Relaxed point defects in Sn2Ti2Ga2O9 (Pbam)

Each is one defect in a periodic cell, named by the atoms that it adds and removes. Nearby atoms may have rearranged, and its site needn't be the most stable one. Unless it was free, the lattice is the bulk crystal's, which may come from another functional.

Ti in place of one O atom (Ga8O35Sn8Ti9, charge +4), loosely relaxed in r2SCAN:
60
Lattice="8.0308 0 5.9165 -8.0308 0 5.9165 0 -8.2849 5.9165" pbc="T T T"
O 2.998 -0.792 2.829
Ga 0.943 -1.252 3.056
O -2.641 -1.297 4.214
Ti 0.121 -4.112 4.388
O 1.316 -2.649 4.405
Ti -4.165 -0.055 4.393
Ti 3.981 -0.05 4.366
O 1.182 -4.847 5.935
O -1.019 -3.472 5.85
O -5.025 -0.668 5.921
O 2.882 -0.627 5.916
Sn 2.741 -2.841 5.975
Sn -5.392 -2.873 6.05
Sn -0.849 -1.385 6.456
O -1.184 -5.733 7.238
Ti 0.036 -4.314 7.32
O 3.156 -6.595 7.351
O -7.006 -2.475 7.39
O 0.836 -2.424 7.352
O -2.717 -1.641 7.432
O 5.146 -1.613 7.366
Ti -3.921 -0.026 7.442
O -0.16 -0.2 8.443
Ga -5.245 -5.613 8.83
Ga -2.187 -5.605 8.77
O -6.929 -4.922 8.777
O 1.16 -4.864 8.815
O -3.715 -4.497 8.823
O -2.87 -7.409 8.897
Ga 2.95 -5.477 8.861
O -1.188 -3.676 8.908
O 7.035 -3.368 8.894
Ga -2.854 -2.778 8.887
Ga 5.268 -2.702 8.887
Ga 1.188 -1.379 8.877
O 2.965 -0.845 8.863
O 4.216 -4.178 9.087
Ti -1.403 -7.956 10.304
O -5.157 -6.713 10.33
O 2.92 -6.701 10.289
O -1.118 -6.017 10.271
O 7.116 -5.86 10.313
Ti 0.122 -4.132 10.339
O 1.063 -2.515 10.348
O -3.084 -1.777 10.399
Sn 5.387 -5.366 11.449
O -2.725 -7.618 11.728
O 5.13 -7.682 11.752
Sn 1.416 -7.006 11.758
O 1.14 -4.828 11.78
O -1.101 -3.567 11.77
Sn -1.355 -1.335 11.752
Sn -6.642 -7.027 11.956
Sn -2.75 -5.374 12.033
Ti 4.111 -8.276 13.208
O 2.924 -6.713 13.265
O -1.12 -5.753 13.311
Ti -0.011 -4.101 13.304
Ga -1.107 -6.936 14.745
O -2.889 -7.57 14.83

Ti in place of one O atom (Ga8O35Sn8Ti9, charge +6), loosely relaxed in r2SCAN:
60
Lattice="8.0308 0 5.9165 -8.0308 0 5.9165 0 -8.2849 5.9165" pbc="T T T"
Ga 1.192 -1.428 2.904
O 2.917 -0.704 3.037
Ti -0.119 -4.168 4.383
O 1.014 -2.535 4.398
O -2.946 -1.544 4.437
Ti 4.085 -0.06 4.514
O -1.197 -3.44 5.838
Sn 2.683 -2.877 5.77
Sn -1.438 -1.228 5.873
O -5.237 -0.689 5.897
O 2.959 -0.636 5.933
O 0.877 -4.995 6.164
Ti -0.164 -3.836 7.325
O -7.077 -2.467 7.305
O 1.012 -2.457 7.291
Ti -4.132 -0.149 7.338
O -3.008 -1.617 7.417
O 5.228 -1.632 7.418
Ti 4.128 -0.101 7.436
Ti 1.135 -6.461 7.475
O 2.886 -6.581 7.599
O 0.249 -7.997 8.481
O 0.229 -5.349 8.621
O -6.952 -4.843 8.804
O -1.195 -3.332 8.847
Ga 1.249 -1.459 8.814
O 2.984 -0.82 8.814
O -2.931 -7.472 8.903
Ga -5.194 -5.475 8.91
O 6.891 -3.51 8.894
Ga -2.97 -2.771 8.9
Ga 5.182 -2.729 8.932
Ga 3.848 -5.73 8.956
O 3.9 -3.977 9.068
Ga -1.178 -7.064 9.237
O -4.118 -4.086 9.302
O -5.383 -6.779 10.227
O 1.054 -2.669 10.202
O 7.246 -5.999 10.261
O -2.861 -1.559 10.33
Ti -4.119 -8.253 10.368
Ti -0.205 -4.171 10.351
O -1.285 -5.792 10.508
O 3.248 -6.44 10.578
Sn -7.32 -7.361 10.902
O 1.049 -4.77 11.748
Sn 2.563 -2.934 11.706
Sn 1.429 -6.951 11.828
O -1.208 -3.515 11.778
Sn -1.279 -1.346 11.848
O 5.2 -7.672 11.897
O -3.08 -7.609 11.857
Sn -2.79 -5.374 11.922
Sn 4.659 -5.512 12.059
O -1.057 -5.811 13.208
O 3.078 -6.497 13.255
Ti 0.03 -4.196 13.305
Ga -1.185 -6.952 14.61
O -3.011 -7.318 14.74
O 0.175 -8.223 14.994

Ti in place of one O atom (Ga8O35Sn8Ti9, charge -2, atomic moments summing to 3.4 μB), loosely relaxed in r2SCAN:
60
Lattice="8.0308 0 5.9165 -8.0308 0 5.9165 0 -8.2849 5.9165" pbc="T T T"
Ga 1.195 -1.373 2.945
O 3.043 -0.87 2.936
Ti -1.372 -0.854 3.016
O -2.887 -1.668 4.298
Ti 0.06 -4.135 4.368
O 1.3 -2.694 4.4
Ti -4.004 -0.001 4.351
Ti 4.027 -0.072 4.464
O -1.113 -3.432 5.893
Sn 6.793 -1.2 5.944
O -5.116 -0.675 5.936
O 2.895 -0.666 5.901
O 1.127 -4.825 5.99
Sn 2.692 -2.866 5.978
Sn -1.275 -1.285 6.015
Ti -0.059 -4.109 7.348
O 1.038 -2.456 7.339
O 2.839 -6.73 7.388
O -1.24 -5.599 7.374
O -6.733 -2.678 7.413
O -2.833 -1.631 7.38
Ti -4.027 -0.03 7.378
O 5.171 -1.643 7.527
O -0.182 -0.089 8.572
O 3.845 -4.263 8.82
O -3.983 -4.115 8.827
O -2.835 -7.529 8.898
Ga -0.846 -6.695 8.877
Ga 2.679 -5.643 8.881
Ga -5.141 -5.483 8.866
O -6.948 -5.087 8.861
O 0.924 -5.018 8.871
O -1.019 -3.255 8.873
O 6.946 -3.179 8.887
Ga 5.053 -2.997 8.858
Ga -2.816 -2.751 8.884
Ga 1.078 -1.367 8.856
O 2.84 -0.742 8.881
O 6.94 -5.775 10.323
O 2.849 -6.73 10.357
O -5.042 -6.612 10.36
O -1.241 -5.575 10.366
Ti -0.074 -4.072 10.417
O 1.073 -2.455 10.36
O -2.911 -1.658 10.395
Sn 5.333 -5.479 11.749
O 5.184 -7.673 11.792
Sn -6.656 -6.97 11.758
O 1.123 -4.796 11.756
Sn 2.692 -2.883 11.764
O -2.86 -7.653 11.879
Sn 1.374 -6.971 11.88
Sn -2.715 -5.457 11.881
O -1.1 -3.4 11.87
O 3.007 -6.605 13.288
O -1.14 -5.713 13.333
Ti 4.018 -8.271 13.406
Ti 0.046 -4.124 13.381
O -3 -7.476 14.796
Ga -1.214 -6.906 14.766

Ti in place of one O atom (Ga8O35Sn8Ti9, charge -4, atomic moments summing to 1.8 μB), loosely relaxed in r2SCAN:
60
Lattice="8.0308 0 5.9165 -8.0308 0 5.9165 0 -8.2849 5.9165" pbc="T T T"
Ga 1.041 -1.278 2.934
Ti -1.501 -0.832 2.898
O 2.845 -0.656 2.93
O -2.953 -1.725 4.333
Ti 0.042 -4.091 4.355
O 1.302 -2.633 4.394
Ti 3.992 -0.156 4.431
Ti -3.977 -0.052 4.403
Sn -0.951 -0.931 5.68
O -1.071 -3.359 5.861
Sn 2.737 -2.888 5.945
O -5.163 -0.654 5.901
O 2.869 -0.681 5.938
O 1.098 -4.824 5.957
Sn 7.155 -0.717 6.029
Ti -0.104 -4.028 7.299
O 2.921 -6.674 7.355
O -1.249 -5.563 7.382
O -6.744 -2.642 7.422
O 1.152 -2.52 7.426
O -3.238 -1.831 7.403
Ti -3.981 -0.16 7.409
Ti 4.092 -0.058 7.414
O 5.008 -1.767 7.568
O -2.922 -7.586 8.883
Ga -0.687 -6.689 8.862
Ga 2.66 -5.681 8.89
Ga -5.208 -5.6 8.863
O 0.895 -5.086 8.855
O -6.963 -5.03 8.852
O -3.925 -4.357 8.938
O -1.06 -3.221 8.865
O 6.924 -3.137 8.864
Ga 4.994 -3.035 8.913
Ga -2.9 -2.884 8.881
Ga 1.126 -1.325 8.866
O 2.913 -0.734 8.884
O 4.031 -4.499 9.013
O 6.885 -5.727 10.313
O -1.235 -5.581 10.347
O 1.152 -2.511 10.306
O -3.251 -1.816 10.338
O -5.09 -6.66 10.389
O 2.869 -6.727 10.395
Ti -0.114 -4.016 10.441
O 5.169 -7.672 11.758
Sn -6.609 -6.949 11.833
Sn 5.308 -5.443 11.754
O 1.088 -4.816 11.773
Sn 2.719 -2.874 11.798
O -2.87 -7.686 11.855
Sn 1.373 -6.975 11.89
Sn -2.714 -5.455 11.868
O -1.088 -3.38 11.857
O 2.97 -6.654 13.262
O -1.167 -5.712 13.352
Ti 0.016 -4.089 13.358
O 0.253 -8.035 14.619
O -2.897 -7.665 14.783
Ga -1.165 -6.926 14.789

Ti in place of one O atom (Ga8O35Sn8Ti9, charge +3, atomic moments summing to 0.9 μB), loosely relaxed in r2SCAN:
60
Lattice="8.0308 0 5.9165 -8.0308 0 5.9165 0 -8.2849 5.9165" pbc="T T T"
O 3.007 -0.803 2.843
Ga 0.942 -1.213 3.014
O -2.604 -1.313 4.221
Ti 0.117 -4.098 4.393
O 1.297 -2.632 4.395
Ti -4.064 -0.021 4.419
Ti 3.969 -0.05 4.352
O 1.171 -4.853 5.94
O -1.013 -3.481 5.854
Sn 6.65 -1.316 5.855
O -5.047 -0.681 5.91
O 2.865 -0.622 5.905
Sn -5.376 -2.862 6.008
Sn 2.74 -2.818 5.958
Sn -0.851 -1.405 6.497
O -1.199 -5.731 7.244
Ti 0.034 -4.311 7.326
O 3.116 -6.611 7.364
O -6.958 -2.504 7.388
O 0.842 -2.429 7.38
O -2.731 -1.649 7.436
O 5.136 -1.611 7.367
Ti -3.922 -0.013 7.395
O -0.153 -0.206 8.476
O -2.938 -7.389 8.836
Ga -5.248 -5.631 8.835
Ga -2.202 -5.619 8.782
O -6.927 -4.932 8.795
O 1.146 -4.877 8.823
O -3.724 -4.491 8.823
Ga 2.938 -5.47 8.852
O -1.196 -3.662 8.911
O 7.038 -3.365 8.881
Ga -2.861 -2.77 8.895
Ga 5.272 -2.699 8.886
Ga 1.217 -1.369 8.894
O 2.985 -0.827 8.874
O 4.205 -4.17 8.981
Ti -1.301 -7.975 10.296
O -5.144 -6.702 10.345
O 2.927 -6.684 10.285
O -1.147 -5.995 10.287
O 7.112 -5.861 10.313
Ti 0.099 -4.133 10.342
O 1.066 -2.523 10.347
O -3.081 -1.779 10.414
Sn 5.394 -5.421 11.473
Sn 1.411 -7.019 11.74
O 5.129 -7.683 11.756
O -2.791 -7.626 11.775
O 1.129 -4.84 11.773
O -1.093 -3.56 11.786
Sn -6.623 -7.039 11.93
Sn -2.731 -5.38 12.041
Ti 4.097 -8.263 13.24
O 2.888 -6.707 13.249
O -1.087 -5.775 13.304
Ti 0.018 -4.103 13.306
Ga -1.105 -6.943 14.746
O -2.892 -7.565 14.824

Ti in place of one O atom (Ga8O35Sn8Ti9, charge +5, atomic moments summing to 0.6 μB), loosely relaxed in r2SCAN:
60
Lattice="8.0308 0 5.9165 -8.0308 0 5.9165 0 -8.2849 5.9165" pbc="T T T"
O 3.027 -0.813 2.838
Ga 1.249 -1.483 2.949
O -2.648 -1.275 4.229
Ti 0.078 -4.142 4.391
O 1.304 -2.621 4.427
Ti -4.214 -0.065 4.372
Ti 4.033 -0.027 4.396
O -1.037 -3.477 5.84
O 1.168 -4.841 5.924
O -5.022 -0.676 5.93
O 2.891 -0.617 5.916
Sn 2.735 -2.823 6.002
Sn 1.392 -7.02 6.057
Sn -0.857 -1.405 6.46
O -1.2 -5.73 7.241
Ti 0.032 -4.325 7.326
O -6.921 -2.53 7.329
O 0.821 -2.428 7.345
O 3.159 -6.598 7.358
O -2.725 -1.639 7.43
O 5.142 -1.598 7.378
Ti -3.908 -0.02 7.427
O -0.164 -0.193 8.426
Ga -5.252 -5.615 8.835
Ga -2.209 -5.593 8.771
O -6.933 -4.915 8.791
O 1.155 -4.875 8.813
O -3.732 -4.483 8.834
O -2.905 -7.394 8.924
Ga 2.956 -5.47 8.862
O -1.192 -3.667 8.904
O 7.064 -3.334 8.868
Ga -2.857 -2.768 8.894
Ga 5.287 -2.688 8.895
Ga 1.161 -1.384 8.874
O 2.942 -0.855 8.852
O 4.242 -4.179 9.07
O -5.182 -6.719 10.336
O 2.942 -6.697 10.287
O -1.159 -5.983 10.292
O 7.088 -5.832 10.297
Ti 0.1 -4.138 10.331
O 1.05 -2.525 10.337
Ti -1.494 -7.893 10.41
O -3.064 -1.762 10.407
Sn 5.358 -5.34 11.465
Sn 1.433 -7.014 11.737
O 5.142 -7.668 11.766
O -2.752 -7.578 11.758
O 1.134 -4.845 11.769
O -1.105 -3.566 11.782
Sn -1.343 -1.339 11.77
Sn 2.686 -2.918 11.856
Sn -2.792 -5.293 12.068
Ti 4.11 -8.269 13.219
O 2.906 -6.713 13.264
O -1.126 -5.751 13.312
Ti -0.014 -4.157 13.292
Ga -1.109 -6.942 14.745
O -2.886 -7.569 14.822

Ti in place of one O atom (Ga8O35Sn8Ti9, charge -1, atomic moments summing to 2.5 μB), loosely relaxed in r2SCAN:
60
Lattice="8.0308 0 5.9165 -8.0308 0 5.9165 0 -8.2849 5.9165" pbc="T T T"
Ga 1.15 -1.365 2.945
O 3.012 -0.85 2.935
Ti -1.439 -0.845 3.024
O -2.886 -1.668 4.259
Ti 0.046 -4.128 4.36
O 1.279 -2.674 4.397
Ti 4.003 -0.067 4.437
Ti -3.94 -0.013 4.433
O -1.112 -3.433 5.906
Sn 6.781 -1.228 5.912
O -5.09 -0.663 5.924
O 2.89 -0.651 5.922
O 1.131 -4.816 5.976
Sn 2.666 -2.894 5.969
Sn -1.102 -1.223 6.234
Ti -0.085 -4.129 7.324
O 1.015 -2.445 7.336
O 2.882 -6.714 7.375
O -1.233 -5.628 7.365
O -6.776 -2.637 7.398
O -2.813 -1.615 7.424
Ti -4.012 -0.044 7.402
O 5.165 -1.647 7.498
O -0.212 -0.144 8.483
O -6.943 -5.078 8.848
Ga 5.029 -3.002 8.832
O -2.917 -7.588 8.864
Ga -0.725 -6.7 8.865
Ga 2.684 -5.644 8.864
Ga -5.141 -5.502 8.881
O 0.892 -5.095 8.862
O -3.987 -4.128 8.938
O -1.028 -3.279 8.866
O 6.927 -3.161 8.868
Ga -2.825 -2.765 8.905
Ga 1.14 -1.358 8.85
O 2.886 -0.712 8.857
O 3.745 -4.188 8.956
O 2.856 -6.731 10.346
O 6.939 -5.789 10.312
O 1.095 -2.465 10.333
O -5.033 -6.627 10.37
O -1.213 -5.605 10.367
Ti -0.079 -4.08 10.399
O -2.92 -1.647 10.396
Sn 5.338 -5.451 11.74
O 5.139 -7.672 11.813
Sn -6.634 -6.972 11.758
O 1.133 -4.778 11.757
O -1.111 -3.412 11.84
Sn 2.684 -2.908 11.759
O -2.85 -7.659 11.868
Sn 1.377 -6.935 11.871
Sn -2.703 -5.429 11.863
Ti 4.021 -8.258 13.337
O 3.007 -6.594 13.275
O -1.154 -5.708 13.336
Ti 0.051 -4.116 13.378
O -2.99 -7.492 14.807
Ga -1.204 -6.91 14.754

Ti in place of one O atom (Ga8O35Sn8Ti9, charge -3, atomic moments summing to 0.7 μB), loosely relaxed in r2SCAN:
60
Lattice="8.0308 0 5.9165 -8.0308 0 5.9165 0 -8.2849 5.9165" pbc="T T T"
Ti -1.487 -0.834 2.868
O 2.929 -0.772 2.91
Ga 1.077 -1.299 2.968
O -2.881 -1.677 4.35
Ti 0.046 -4.115 4.36
O 1.282 -2.659 4.405
Ti 4.026 -0.135 4.441
Ti -3.978 -0.002 4.416
O -1.102 -3.42 5.898
Sn -1.212 -1.191 5.916
Sn 7.139 -0.848 5.919
O 2.862 -0.684 5.926
O -5.134 -0.646 5.915
O 1.115 -4.829 5.97
Sn 2.71 -2.892 5.962
Ti -0.069 -4.088 7.338
O 2.914 -6.673 7.367
O -1.225 -5.605 7.393
O -6.763 -2.623 7.425
O 1.126 -2.521 7.421
O -2.919 -1.654 7.363
Ti -4.015 -0.08 7.406
Ti 4.021 -0.049 7.419
O 5.011 -1.733 7.58
O -3.961 -4.218 8.741
O -2.937 -7.6 8.839
Ga -5.174 -5.541 8.837
O -6.958 -5.042 8.849
Ga -2.85 -2.802 8.848
Ga -0.666 -6.698 8.894
Ga 2.68 -5.673 8.905
O 0.898 -5.109 8.87
O -1.029 -3.242 8.866
O 6.927 -3.137 8.88
Ga 5.012 -3.011 8.921
Ga 1.099 -1.33 8.885
O 2.885 -0.716 8.912
O 3.926 -4.377 9.064
O 6.916 -5.763 10.331
O 1.174 -2.522 10.318
O -3.127 -1.759 10.337
O 2.858 -6.768 10.372
O -5.061 -6.601 10.377
O -1.237 -5.574 10.365
Ti -0.109 -4.03 10.445
O 5.165 -7.709 11.805
Sn -6.622 -6.952 11.804
Sn 5.324 -5.472 11.786
O 1.103 -4.793 11.782
Sn 2.699 -2.918 11.806
O -2.858 -7.655 11.857
Sn 1.331 -7.002 11.866
Sn -2.707 -5.434 11.886
O -1.072 -3.341 11.854
O 2.944 -6.662 13.269
O -1.177 -5.684 13.37
Ti 0.022 -4.084 13.372
O 0.038 -8.213 14.332
O -2.952 -7.562 14.808
Ga -1.171 -6.931 14.788

Ti in place of one Ga atom (Ga7O36Sn8Ti9, charge +1), loosely relaxed in r2SCAN:
60
Lattice="8.0308 0 5.9165 -8.0308 0 5.9165 0 -8.2849 5.9165" pbc="T T T"
Ga 1.165 -1.368 2.959
O 2.952 -0.755 2.961
O -0.006 -0.004 2.958
Ti 0.008 -4.146 4.425
O 1.076 -2.505 4.439
O -2.931 -1.632 4.447
Ti 4.048 -0.044 4.438
Sn -2.644 -5.434 5.937
O 1.12 -4.77 5.912
O -1.125 -3.509 5.922
Sn 2.654 -2.854 5.901
Sn -1.338 -1.272 5.895
Sn 6.696 -1.27 5.95
O -5.141 -0.622 5.926
O 2.891 -0.622 5.908
O 2.905 -6.638 7.383
O -1.063 -5.773 7.401
Ti -0.017 -4.12 7.378
O -6.948 -2.509 7.397
O 1.087 -2.514 7.396
O -2.92 -1.625 7.408
O 5.099 -1.632 7.389
Ti -3.989 -0.044 7.397
O -2.957 -7.507 8.874
Ga -1.166 -6.917 8.875
Ga -5.176 -5.516 8.875
Ti 2.86 -5.542 8.875
O -6.965 -4.914 8.877
O 1.109 -4.899 8.876
O 4.049 -4.163 8.871
O -4.017 -4.142 8.877
O -1.057 -3.367 8.874
O 6.969 -3.374 8.874
Ga -2.844 -2.788 8.876
Ga 5.21 -2.736 8.876
Ga 1.153 -1.371 8.875
O 2.95 -0.782 8.876
Ti -4.027 -8.28 10.344
O -5.113 -6.661 10.35
O -1.07 -5.769 10.347
O -2.914 -1.623 10.344
O 2.91 -6.635 10.367
O 6.95 -5.775 10.358
Ti -0.018 -4.119 10.373
O 1.083 -2.512 10.355
O -2.894 -7.661 11.836
O 5.139 -7.661 11.832
Sn -6.717 -7.013 11.783
Sn -2.644 -5.434 11.816
O 1.12 -4.77 11.837
O -1.124 -3.509 11.83
Sn 2.654 -2.854 11.846
Sn 1.316 -7.013 11.875
Ti 4 -8.281 13.324
O 2.916 -6.66 13.315
O -1.075 -5.778 13.307
Ti 0.009 -4.147 13.327
O -0.007 -8.282 14.796
O -2.98 -7.469 14.79
Ga -1.171 -6.91 14.792

Ti in place of one Sn atom (Ga8O36Sn7Ti9, charge +2), loosely relaxed in r2SCAN:
60
Lattice="8.0308 0 5.9165 -8.0308 0 5.9165 0 -8.2849 5.9165" pbc="T T T"
O 2.918 -0.729 2.942
Ga 1.152 -1.41 3.002
O -0.09 -0.106 3.033
Ti -0.007 -4.218 4.392
O 1.109 -2.612 4.447
Ti -3.963 -0.073 4.411
O -2.954 -1.64 4.467
Sn -2.631 -5.463 5.903
O 1.1 -5.058 5.92
O -1.059 -3.585 5.91
Sn 2.718 -2.88 5.912
Sn -1.252 -1.301 5.945
Sn 6.709 -1.234 5.932
O 2.885 -0.651 5.921
O -5.364 -0.327 5.924
O 2.98 -6.494 7.372
O -1.092 -5.857 7.4
Ti -0.017 -4.222 7.432
O 1.115 -2.627 7.371
O -7.014 -2.5 7.41
O -2.947 -1.646 7.374
O 5.145 -1.584 7.42
Ti -3.956 -0.068 7.436
O -0.101 -0.121 8.55
Ga -5.166 -5.433 8.79
O -6.979 -4.958 8.837
O 3.906 -3.995 8.784
O -1.087 -3.423 8.824
Ga 1.141 -1.415 8.807
O -2.994 -7.504 8.923
Ga -1.167 -6.954 8.906
O 1.045 -4.957 8.91
O 6.945 -3.435 8.922
Ga -2.843 -2.759 8.89
Ga 5.194 -2.757 8.874
O 2.905 -0.727 8.904
Ga 2.86 -5.421 8.968
O -4.116 -4.012 8.985
O 6.971 -5.889 10.345
Ti -0.036 -4.147 10.35
O 0.996 -2.479 10.332
O -2.887 -1.585 10.341
Ti 4.005 -8.284 10.365
O 2.962 -6.631 10.357
O -5.067 -6.503 10.389
O -1.095 -5.777 10.36
O -2.923 -7.699 11.839
O 5.115 -7.658 11.842
Sn 1.337 -6.982 11.825
Ti -6.098 -6.725 11.845
Sn -2.646 -5.415 11.831
O 1.134 -4.725 11.823
O -1.144 -3.492 11.832
Sn 2.538 -2.787 11.824
Ti 4 -8.28 13.316
O 2.941 -6.636 13.308
O -1.089 -5.774 13.294
Ti -0.024 -4.151 13.305
Ga -1.153 -6.961 14.741
O -2.978 -7.512 14.752

Ti in place of one Sn atom (Ga8O36Sn7Ti9, charge +1, atomic moments summing to 0.9 μB), loosely relaxed in r2SCAN:
60
Lattice="8.0308 0 5.9165 -8.0308 0 5.9165 0 -8.2849 5.9165" pbc="T T T"
Ga 1.142 -1.383 2.995
O 2.925 -0.768 2.971
O -0.095 -0.088 3.187
Ti 0.051 -4.166 4.417
O 1.134 -2.576 4.442
Ti -4.028 -0.036 4.416
Ti 4.017 0 4.43
O -2.991 -1.632 4.455
Sn -2.532 -5.504 5.912
O 1.188 -4.844 5.912
O -1.062 -3.562 5.914
Sn 2.73 -2.878 5.912
Sn -1.343 -1.29 5.919
Sn 6.71 -1.257 5.915
O 2.901 -0.633 5.913
O -5.292 -0.448 5.915
O -0.92 -5.929 7.343
O 2.83 -6.625 7.433
Ti 0.05 -4.166 7.408
O 1.139 -2.579 7.385
O -7.039 -2.459 7.398
O -2.995 -1.635 7.372
O 5.153 -1.591 7.419
Ti -4.03 -0.037 7.415
Ti 4.012 -0.001 7.399
O -0.092 -0.089 8.631
O 3.995 -4.101 8.726
Ga -5.169 -5.476 8.81
O -6.96 -4.907 8.81
O -1.088 -3.42 8.797
Ga 1.144 -1.384 8.83
O -2.993 -7.476 8.909
Ga -1.169 -6.941 8.892
Ga 2.864 -5.471 8.933
O 1.072 -4.905 8.934
O 6.944 -3.419 8.944
Ga -2.852 -2.765 8.866
Ga 5.181 -2.761 8.878
O 2.926 -0.77 8.859
O -4.038 -4.105 9.016
O -5.206 -6.629 10.311
O -1.127 -5.752 10.343
Ti -0.044 -4.144 10.339
O 0.986 -2.456 10.346
O -2.879 -1.594 10.325
O 2.954 -6.636 10.37
O 7.106 -5.926 10.395
O -2.941 -7.67 11.83
O 5.143 -7.681 11.83
Sn 1.359 -6.981 11.824
Ti -6.291 -6.748 11.832
Sn -2.676 -5.409 11.829
O 1.092 -4.734 11.828
O -1.167 -3.495 11.831
Sn 2.531 -2.785 11.828
O 2.946 -6.639 13.288
O -1.121 -5.756 13.312
Ti -0.044 -4.144 13.319
O -2.988 -7.481 14.75
Ga -1.165 -6.943 14.764

Sn in place of one O atom (Ga8O35Sn9Ti8, charge +2), loosely relaxed in r2SCAN:
60
Lattice="8.0308 0 5.9165 -8.0308 0 5.9165 0 -8.2849 5.9165" pbc="T T T"
Ga 1.536 -1.7 2.931
Ti -0.007 -4.171 4.395
O -2.899 -1.576 4.366
Ti -4.068 -0.06 4.432
O 1.207 -2.626 4.479
O -1.129 -3.429 5.815
Sn -1.296 -1.258 5.825
O 2.873 -0.628 5.887
O 1.049 -4.822 5.992
Sn 6.501 -1.422 5.998
O -5.12 -0.622 5.966
Sn 2.646 -2.848 6.06
O 3.013 -6.635 7.428
O -1.447 -5.388 7.43
Ti -0.127 -4.023 7.389
O -6.581 -2.892 7.432
O 0.947 -2.376 7.385
O 5.01 -1.651 7.426
O -2.799 -1.624 7.37
Ti -3.877 -0.033 7.39
Sn -0.011 -8.278 7.834
Ga -1.545 -6.574 8.849
O 1.007 -4.905 8.816
O 7.023 -3.374 8.817
O -3.228 -7.333 8.91
Ga -5.158 -5.54 8.888
Ga 2.822 -5.469 8.865
O -6.979 -5.026 8.947
O -1.051 -3.251 8.947
Ga 5.207 -2.811 8.868
Ga -2.875 -2.743 8.89
Ga 1.092 -1.353 8.942
O -4.809 -0.948 8.905
O 2.897 -0.791 8.882
O -4.006 -4.151 8.994
O 4.022 -4.148 9.083
O -0.005 0 9.406
Ti 4.06 -8.221 10.345
O 2.897 -6.703 10.282
Ti 0.008 -4.107 10.311
O -5.216 -6.662 10.406
O 6.922 -5.757 10.397
O -1.21 -5.651 10.396
O 1.107 -2.522 10.398
O -2.828 -1.628 10.412
Sn 1.29 -7.021 11.737
Sn 5.252 -5.34 11.679
O 1.129 -4.849 11.732
Sn 2.78 -2.935 11.683
O -2.882 -7.653 11.805
O 5.115 -7.658 11.88
Sn -6.514 -6.858 11.917
O -1.049 -3.456 11.912
Sn -2.644 -5.431 11.976
Ti 3.872 -8.251 13.302
O 2.796 -6.657 13.282
O -0.944 -5.904 13.302
Ti 0.126 -4.253 13.305
O -2.901 -7.488 14.802
Ga -1.096 -6.927 14.859

Sn in place of one O atom (Ga8O35Sn9Ti8, charge +4), loosely relaxed in r2SCAN:
60
Lattice="8.0308 0 5.9165 -8.0308 0 5.9165 0 -8.2849 5.9165" pbc="T T T"
Sn -0.997 -0.835 2.862
O 3.062 -0.884 2.955
O -2.705 -1.495 4.279
Ti -0.039 -4.128 4.446
Ti 4.031 -0.004 4.41
O 1.198 -2.59 4.499
O -5.104 -0.649 5.845
O 1.102 -4.794 5.949
O -1.118 -3.464 5.886
O 2.962 -0.654 5.956
Sn 2.641 -2.881 6.134
Sn -1.293 -1.258 6.062
O -1.078 -5.839 7.192
Ti 0.01 -4.164 7.34
O -6.817 -2.61 7.327
O 2.882 -6.713 7.401
O 0.914 -2.461 7.448
O -2.897 -1.654 7.362
Ti -4.029 -0.009 7.388
O 5.301 -1.497 7.558
O -2.895 -7.382 8.867
Ga -1.713 -5.969 8.869
Ga 2.759 -5.585 8.869
Ga -5.266 -5.524 8.863
O -6.998 -4.871 8.879
O 0.985 -4.933 8.859
O 3.752 -4.063 8.885
O -1.398 -3.865 8.873
O -4.449 -3.789 8.878
O 6.949 -3.225 8.854
Ga 5.037 -2.86 8.873
Ga -2.868 -2.741 8.855
Ga -5.862 -2.495 8.878
Ga 1.184 -1.301 8.885
O 2.976 -0.756 8.864
O -0.16 -0.106 9.197
O 2.882 -6.719 10.335
O -5.05 -6.599 10.35
O 6.903 -5.701 10.29
O 0.926 -2.493 10.315
O -2.836 -1.626 10.326
Ti -4.023 -8.219 10.361
Ti 0.025 -4.198 10.398
O -1.064 -5.867 10.544
Sn -1.146 -1.199 11.487
Sn 2.662 -2.892 11.614
Sn 5.318 -5.43 11.7
O 5.171 -7.646 11.774
Sn -6.692 -7.022 11.832
Sn 1.362 -7.04 11.836
O 1.125 -4.816 11.788
O -1.091 -3.48 11.844
O -2.894 -7.652 11.858
Sn -2.682 -5.455 11.97
Ti 4.05 -8.24 13.263
O 3.008 -6.602 13.299
Ti -0.034 -4.13 13.274
O -1.065 -5.763 13.355
O -2.983 -7.48 14.765
Ga -1.185 -6.926 14.799
